Relaxed structures from a DFT study of these cases:
- (dimethylamino)trimethylsilane adsorbed on amorphous SiO2 with 4.1 F per nm²
- the reaction SiMe3(NMe2) → SiMe3* + NMe2* (opening one of the surface's Si-O bonds; SiMe3(NMe2) = (dimethylamino)trimethylsilane) on amorphous SiO2 with 4.1 F per nm²
- the reaction F* + SiMe3(NMe2) → NMe2* + SiMe3F (SiMe3(NMe2) = (dimethylamino)trimethylsilane) on amorphous SiO2 with 4.1 F per nm²

They can include metastable forms and reference structures, such as a clean host or a free molecule. Learned potentials proposed many of the starting structures, and made any amorphous part.

A slab (C5F6H21NO54Si30), relaxed in r2SCAN+rVV10 with the first 34 atoms held:
117
Lattice="12.0481 0 0 -0.1842 12.0409 0 0 0 30" pbc="T T F"
H 6.495 8.504 6
H 1.397 2.37 6.221
H 5.891 4.253 6.189
H 11.44 11.547 6.235
O 0.269 11.591 6.618
O 0.771 2.226 6.933
O 8.161 3.645 7.092
H 10.633 4.226 7.212
Si 6.606 3.958 7.436
Si 6.571 8.685 7.449
Si 0.771 0.764 7.654
O 7.192 10.182 7.744
H 2.94 4.14 7.884
Si 9.444 3.98 8.027
O 5.941 2.668 8.148
O 7.549 7.546 8.092
O 5.076 8.57 8.086
O 2.237 0.405 8.21
O 6.488 5.182 8.481
O 9.145 0.083 8.704
O 11.695 0.874 8.784
O 9.067 5.368 8.81
O 3.884 10.753 8.875
O 9.703 2.679 8.951
Si 7.654 6.183 8.968
Si 7.948 10.878 9.001
Si 3.326 0.06 9.346
Si 10.2 1.178 9.301
Si 4.285 9.267 9.312
O 8.806 9.659 9.647
O 2.968 8.441 9.835
O 6.863 11.426 10.101
O 5.329 9.28 10.562
O 2.308 11.819 10.685
Si 3.011 4.297 9.329
O 3.005 5.891 9.474
O 4.471 1.164 9.66
Si 5.359 2.516 9.662
O 4.38 3.747 9.988
O 1.799 3.587 10.138
O 7.305 6.457 10.519
Si 2.844 7.026 10.579
O 6.538 2.625 10.782
O 10.35 1.097 10.902
Si 9.181 9.479 11.223
O 1.397 6.808 11.285
O 10.663 10.014 11.497
O 11.738 3.278 11.556
O 4.121 7.041 11.592
O 9.053 3.185 11.75
Si 1.307 3.314 11.66
O 9.001 7.963 11.739
Si 7.103 11.499 11.709
Si 10.461 2.365 11.914
Si 4.968 8.401 11.923
O 7.963 0.872 12.045
Si 7.619 2.447 11.973
Si 7.657 7.082 11.958
Si 1.999 0.292 12.131
O 8.147 10.351 12.099
O 1.968 1.924 12.201
O 0.313 11.819 12.342
O 6.402 7.955 12.523
O 1.711 4.585 12.615
Si 1.177 6.12 12.743
O 5.851 11.369 12.735
Si 11.414 10.607 12.797
O 3.999 9.27 12.878
O 7.971 5.925 13.034
O 0.243 9.358 13.331
O 2.735 11.618 13.261
O 10.72 1.828 13.405
O 11.712 6.099 13.354
O 7.116 2.813 13.47
O 1.927 7.183 13.732
O 10.366 11.249 13.871
H 4.485 3.408 14.004
Si 3.354 10.287 13.963
H 3.875 5.058 14.17
Si 1.138 8.481 14.36
Si 5.893 11.397 14.379
Si 10.262 0.701 14.458
Si 8.543 5.682 14.508
F 9.206 4.252 14.566
C 4.333 4.227 14.713
O 8.733 1.036 14.836
Si 7.38 1.924 14.813
O 6.184 0.852 14.939
H 1.195 3.269 14.94
Si 11.291 6.501 14.888
O 9.697 6.737 14.911
O 2.272 9.499 14.886
F 7.108 10.525 14.864
O 4.535 10.763 14.943
H 2.146 1.786 15.043
H 5.316 4.562 15.051
O 0.061 7.815 15.384
C 1.832 2.674 15.599
F 7.391 5.766 15.56
F 11.121 0.84 15.764
F 11.647 5.307 15.845
F 7.351 2.884 16.045
Si 3.296 3.682 16.177
H 2.187 5.894 16.341
H 1.212 2.345 16.435
H 3.231 0.891 16.928
C 2.713 5.24 17.041
N 4.234 2.707 17.252
H 3.553 5.811 17.444
H 4.839 0.732 17.634
C 3.928 1.346 17.63
H 5.514 4.296 17.76
H 2.031 5.019 17.865
C 5.179 3.334 18.154
H 6.07 2.709 18.277
H 3.487 1.28 18.636
H 4.751 3.506 19.154
